Relaxed structures: Fm-3m ScSb(100) on P42/mnm ZnSb2O6(100)

5 cells of ScSb(100) on 2 of ZnSb2O6(100), with [031] along [001]; the film is strained by +0.5% and +0.2% in the plane and +0.1% along its normal. The learned potential PET-MAD placed the film on the substrate, for up to three pairs of terminations. DFT then relaxed up to 6 Å on each side of the interface, with the rest of the substrate held and the rest of the film rigid, and the same atoms of each slab alone.

The interface (96 O, 52 Sb, 20 Sc and 16 Zn atoms), relaxed in r2SCAN+rVV10:
184
Lattice="0 9.299 0 -9.3351 0 0 0 0 43.2" pbc="T T F"
O -6.393 2.947 6.633
O -1.725 2.947 6.633
O -6.387 6.352 6.634
O -1.719 6.352 6.634
O -6.223 0 6.795
O -1.555 0 6.795
Zn -6.763 4.65 7.472
Zn -2.095 4.65 7.472
Sb -6.948 1.566 7.782
Sb -2.281 1.566 7.782
Sb -6.947 7.731 7.781
Sb -2.28 7.731 7.781
O -8.048 0 8.497
O -3.381 0 8.497
O -8.093 3.003 8.575
O -3.426 3.003 8.575
O -8.093 6.295 8.574
O -3.425 6.295 8.574
O -5.669 1.577 9.246
O -1.002 1.577 9.246
O -5.625 4.65 9.2
O -0.957 4.65 9.2
O -5.67 7.724 9.246
O -1.003 7.724 9.246
Zn -9.304 0.002 10.134
Zn -4.637 0.002 10.134
Sb -4.685 3.098 10.081
Sb -0.017 3.098 10.081
Sb -4.685 6.203 10.08
Sb -0.017 6.203 10.08
O -8.39 1.612 11.003
O -3.723 1.612 11.003
O -8.449 4.651 10.952
O -3.781 4.651 10.952
O -8.39 7.689 11.002
O -3.722 7.689 11.002
O -6.064 3.051 11.514
O -1.397 3.051 11.514
O -6.064 6.248 11.516
O -1.396 6.248 11.516
O -6.107 0.001 11.558
O -1.44 0.001 11.558
Sb -7.001 1.559 12.432
Sb -2.334 1.559 12.432
Zn -7.001 4.65 12.432
Zn -2.334 4.65 12.432
Sb -7.001 7.74 12.432
Sb -2.334 7.74 12.432
O -7.886 0 13.317
O -3.218 0 13.317
O -7.931 3.04 13.363
O -3.264 3.04 13.363
O -7.931 6.259 13.363
O -3.264 6.259 13.363
O -5.598 1.609 13.836
O -0.93 1.609 13.836
O -5.598 7.689 13.836
O -0.93 7.689 13.836
O -5.552 4.65 13.882
O -0.885 4.65 13.882
Zn -4.668 0 14.766
Zn 0 0 14.766
Sb -4.668 3.091 14.766
Sb 0 3.091 14.766
Sb -4.668 6.208 14.766
Sb 0 6.208 14.766
O -8.405 1.609 15.696
O -3.737 1.609 15.696
O -8.45 4.65 15.651
O -3.783 4.65 15.651
O -8.405 7.689 15.696
O -3.737 7.689 15.696
O -6.117 0 16.215
O -1.449 0 16.215
O -6.071 3.04 16.17
O -1.404 3.04 16.17
O -6.071 6.259 16.17
O -1.404 6.259 16.17
Sb -7.001 1.559 17.1
Sb -2.334 1.559 17.1
Zn -7.001 4.65 17.1
Zn -2.334 4.65 17.1
Sb -7.001 7.74 17.1
Sb -2.334 7.74 17.1
O -7.886 0 17.985
O -3.218 0 17.985
O -7.931 3.04 18.03
O -3.264 3.04 18.03
O -7.931 6.259 18.03
O -3.264 6.259 18.03
O -5.598 1.609 18.504
O -0.93 1.609 18.504
O -5.552 4.65 18.549
O -0.885 4.65 18.549
O -5.598 7.689 18.504
O -0.93 7.689 18.504
Zn -4.668 0 19.434
Zn 0 0 19.434
Sb -4.668 3.091 19.434
Sb 0 3.091 19.434
Sb -4.668 6.208 19.434
Sb 0 6.208 19.434
O -8.449 4.646 20.329
O -3.772 4.653 20.323
O -3.751 7.702 20.342
O -8.408 1.615 20.372
O -3.74 1.615 20.372
O -8.4 7.689 20.352
O -6.13 0.011 20.849
O -1.399 3.043 20.847
O -6.063 6.216 20.84
O -6.062 3.06 20.861
O -1.373 6.3 20.881
O -1.438 9.292 20.906
Sb -6.987 7.728 21.717
Sb -6.994 1.557 21.766
Sb -2.324 1.569 21.766
Zn -6.928 4.61 21.84
Zn -2.341 4.667 21.789
Sb -2.383 7.76 21.751
O -3.257 0.02 22.631
O -7.921 9.272 22.609
O -3.238 3.028 22.729
O -7.931 6.207 22.653
O -3.278 6.308 22.695
O -7.928 2.964 22.786
O -0.821 4.644 23.145
O -5.689 7.699 23.137
O -0.999 1.532 23.241
O -5.666 1.633 23.209
O -1.08 7.73 23.326
O -5.49 4.65 23.489
Zn -4.874 0.025 23.851
Sb -0.06 6.204 23.941
Zn -9.217 9.163 24.073
Sb -9.324 2.915 24.235
Sb -4.484 3.102 24.279
Sb -4.585 6.304 24.273
O -3.22 4.732 24.971
O -8.365 7.463 25.048
O -8.994 1.138 25.457
O -4.309 8.931 25.555
O -0.455 5.492 25.748
Sc -2.34 5.146 26.646
Sc -8.441 6.683 26.883
Sc -0.287 0.897 27.256
Sc -4.268 9.068 27.366
O -4.739 1.793 27.472
Sb -5.345 5.985 27.641
Sb -2.699 2.543 27.815
Sb -1.628 7.768 27.825
Sc -5.864 3.235 28.044
Sb -8.896 3.603 28.168
Sb -7.137 9.017 28.226
Sb -0.19 1.786 30.571
Sc -4.847 6.388 30.616
Sb -7.693 7.383 30.565
Sc -1.246 8.197 30.68
Sc -6.684 0.849 30.85
Sc -3.001 2.68 30.766
Sc -8.621 4.62 30.827
Sb -2.097 5.441 30.798
Sb -3.958 9.187 30.769
Sb -5.804 3.612 30.858
Sb -6.716 0.911 33.659
Sc -0.18 1.841 33.748
Sb -2.982 2.771 33.659
Sc -5.781 3.701 33.748
Sb -8.583 4.631 33.659
Sc -2.047 5.56 33.748
Sb -4.849 6.491 33.659
Sc -7.648 7.42 33.748
Sb -1.115 8.351 33.659
Sc -3.914 9.28 33.748
Sc -6.715 0.917 36.484
Sc -2.981 2.776 36.484
Sc -8.582 4.636 36.484
Sc -4.848 6.496 36.484
Sc -1.113 8.356 36.484
Sb -0.178 1.843 36.778
Sb -5.779 3.703 36.778
Sb -2.045 5.563 36.778
Sb -7.646 7.423 36.778
Sb -3.912 9.283 36.778

The strained slab of Fm-3m ScSb(100) alone (20 Sb and 20 Sc atoms), relaxed in r2SCAN+rVV10:
40
Lattice="0 9.299 0 -9.3351 0 0 0 0 22.4" pbc="T T F"
Sb -6.631 1.01 6.682
Sb -2.897 2.869 6.682
Sb -8.498 4.729 6.682
Sb -4.764 6.589 6.682
Sb -1.03 8.449 6.682
Sc -3.831 0.08 6.949
Sc -0.097 1.94 6.949
Sc -5.698 3.799 6.949
Sc -1.964 5.659 6.949
Sc -7.565 7.519 6.949
Sc -6.634 1.007 9.675
Sc -2.9 2.867 9.675
Sc -8.501 4.726 9.675
Sc -4.767 6.586 9.675
Sc -1.033 8.446 9.675
Sb -3.833 0.077 9.793
Sb -0.1 1.937 9.793
Sb -5.7 3.796 9.793
Sb -1.967 5.656 9.793
Sb -7.568 7.516 9.793
Sb -6.638 1.003 12.626
Sb -2.904 2.863 12.626
Sb -8.505 4.722 12.626
Sb -4.771 6.582 12.626
Sb -1.037 8.442 12.626
Sc -3.836 0.072 12.716
Sc -0.102 1.932 12.716
Sc -5.703 3.792 12.716
Sc -1.969 5.652 12.716
Sc -7.57 7.512 12.716
Sc -6.637 1.008 15.451
Sc -2.903 2.868 15.451
Sc -8.504 4.728 15.451
Sc -4.769 6.587 15.451
Sc -1.036 8.447 15.451
Sb -3.834 0.075 15.745
Sb -0.1 1.935 15.745
Sb -5.701 3.795 15.745
Sb -1.967 5.654 15.745
Sb -7.568 7.514 15.745
